Relaxed surfaces of TiTa4S10 (P-1)

Miller indices refer to the conventional cell with roughly a = 5.9 Å, b = 9.0 Å, c = 6.2 Å, alpha = 90.0°, beta = 90.0°, gamma = 109.1°. A slab's termination, or an adsorbate's site, needn't be the most stable one. Unless it was free, the lattice is the bulk crystal's, which may come from another functional.

A (001) slab (20 S, 8 Ta and 2 Ti atoms), relaxed in r2SCAN:
30
Lattice="5.8697 0 0 2.9899 8.4976 0 0 0 24.1381" pbc="T T F"
S 4.88 1.689 7.533
S 1.965 3.42 7.497
S 4.954 5.125 7.45
S 7.917 6.816 7.483
S 4.934 8.49 7.511
Ti 5.869 0.002 8.988
Ta 2.818 1.702 8.984
Ta 5.797 3.41 8.98
Ta 3.066 5.086 8.992
Ta 6.042 6.797 8.992
S 3.98 6.807 10.439
S 3.924 0.008 10.464
S 0.943 1.683 10.491
S 3.908 3.374 10.521
S 6.897 5.078 10.473
S 4.924 5.086 13.617
S 7.889 6.777 13.647
S 4.852 1.652 13.699
S 1.935 3.381 13.665
S 4.907 8.451 13.674
Ta 2.79 1.663 15.146
Ta 5.766 3.373 15.146
Ti 8.832 8.457 15.15
Ta 3.035 5.049 15.158
Ta 6.014 6.757 15.154
S 6.867 5.04 16.642
S 3.952 6.77 16.606
S 6.888 8.467 16.627
S 0.915 1.643 16.655
S 3.878 3.334 16.688

A (-211) slab (50 S, 20 Ta and 5 Ti atoms), relaxed in r2SCAN with the first 15 atoms held:
75
Lattice="10.8776 0 0 -2.369 10.6478 0 0 0 26.0922" pbc="T T F"
S 10.057 1.614 12.848
S 7.404 3.734 12.782
S 4.742 5.891 12.781
S 2.093 7.971 12.844
S -0.549 10.163 12.759
Ta 7.143 6.138 12.926
Ti 1.598 1.928 13.046
Ta 1.854 10.404 12.958
Ta 9.852 4.099 13.134
S 4.017 2.242 13.244
S -1.266 6.533 13.248
Ta 4.562 8.366 13.166
S 6.67 0.121 13.31
S 1.377 4.34 13.333
S 6.963 8.612 13.311
S 6.176 2.249 6.949
S 0.88 6.485 6.889
S 8.767 0.072 7.028
S 3.492 4.362 6.974
S -1.863 8.52 7.053
Ti 0.092 0.045 7.918
S 2.496 0.333 7.932
Ta 5.662 4.346 7.929
S 8.108 4.647 7.949
Ta 0.303 8.557 7.925
Ta 8.365 2.172 7.97
S -0.115 2.483 8.011
Ta 3.015 6.505 7.974
S 5.432 6.793 7.97
S 2.777 8.92 7.993
S 5.363 3.943 10.147
S 8.298 10.324 10.142
S 8.013 1.807 10.205
S 2.685 6.057 10.188
S 0.005 8.126 10.169
Ta 7.88 4.365 10.529
Ti 5.117 6.517 10.533
Ta -0.026 10.632 10.493
S 4.716 0.389 10.596
Ta -0.3 2.117 10.596
S 7.506 6.732 10.567
Ta 2.464 8.632 10.566
S 2.059 2.423 10.656
S -0.612 4.542 10.653
S 4.898 8.844 10.689
S 1.138 1.432 15.436
S 6.807 5.66 15.403
S 1.44 9.961 15.439
Ta 3.496 1.738 15.497
S 9.358 3.466 15.496
Ta 9.242 5.872 15.526
S 4.199 7.772 15.525
Ta 0.853 3.872 15.599
Ti 6.588 7.986 15.559
Ta 3.826 10.139 15.563
S 6.061 2.049 15.887
S 0.822 6.378 15.923
S -1.857 8.446 15.904
S 6.342 10.56 15.945
S 3.407 4.179 15.95
S 3.312 1.373 18.081
Ta 5.709 1.684 18.122
S 8.928 5.584 18.099
S 6.273 7.71 18.123
Ta 8.69 7.999 18.119
S 3.597 9.857 18.143
S 0.701 3.523 18.161
Ti 3.105 3.811 18.174
Ta 0.525 5.947 18.168
Ta 6.044 10.158 18.163
S 2.69 5.984 19.039
S 7.898 1.607 19.144
S 5.307 3.784 19.064
S 8.213 10.142 19.118
S -0.053 8.018 19.203
